Relaxed crystal structures

CuSnF6 (P-1), relaxed in r2SCAN+U:
{"group": "P-1", "cell": {"a": 5.031, "b": 5.133, "c": 5.515, "alpha": 60.98, "beta": 88.08, "gamma": 60.53}, "sites": [["Cu", "1a", 0, 0, 0], ["Sn", "1f", 0.5, 0, 0.5], ["F", "2i", 0.1246, 0.1331, 0.2563], ["F", "2i", 0.2427, 0.1321, 0.7533], ["F", "2i", 0.3958, 0.4881, 0.2572]]}

CsCuF3 (I4/mcm), relaxed in r2SCAN+U:
{"group": "I4/mcm", "cell": {"a": 6.396, "c": 7.922}, "sites": [["Cs", "4a", 0, 0, 0.25], ["Cu", "4d", 0, 0.5, 0], ["F", "4b", 0, 0.5, 0.25], ["F", "8h", 0.2057, 0.7057, 0]]}

BaCuF4 (I4/mcm), relaxed in r2SCAN+U:
{"group": "I4/mcm", "cell": {"a": 5.977, "c": 10.982}, "sites": [["Ba", "4a", 0, 0, 0.25], ["Cu", "4d", 0, 0.5, 0], ["F", "16l", 0.1604, 0.6604, 0.1199]]}

CuPtF4 (P-1), relaxed in r2SCAN+U:
{"group": "P-1", "cell": {"a": 2.977, "b": 5.454, "c": 5.036, "alpha": 81.13, "beta": 104.11, "gamma": 108.18}, "sites": [["Cu", "1a", 0, 0, 0], ["Pt", "1h", 0.5, 0.5, 0.5], ["F", "2i", 0.2148, 0.3197, 0.1609], ["F", "2i", 0.5842, 0.8421, 0.2807]]}

CuHgF5 (C2/c), relaxed in r2SCAN+U:
{"group": "C2/c", "cell": {"a": 8.76, "b": 6.466, "c": 7.502, "beta": 114.26}, "sites": [["Cu", "4a", 0, 0, 0], ["Hg", "4e", 0, 0.5441, 0.25], ["F", "4e", 0, 0.9434, 0.25], ["F", "8f", 0.0363, 0.7139, 0.9858], ["F", "8f", 0.7694, 0.9464, 0.8814]]}

CuOsF6 (P-1), relaxed in r2SCAN+U:
{"group": "P-1", "cell": {"a": 4.914, "b": 4.983, "c": 5.343, "alpha": 115.26, "beta": 90.26, "gamma": 118.19}, "sites": [["Cu", "1a", 0, 0, 0], ["Os", "1f", 0.5, 0, 0.5], ["F", "2i", 0.108, 0.8662, 0.2606], ["F", "2i", 0.2568, 0.8535, 0.7543], ["F", "2i", 0.4198, 0.5454, 0.2665]]}
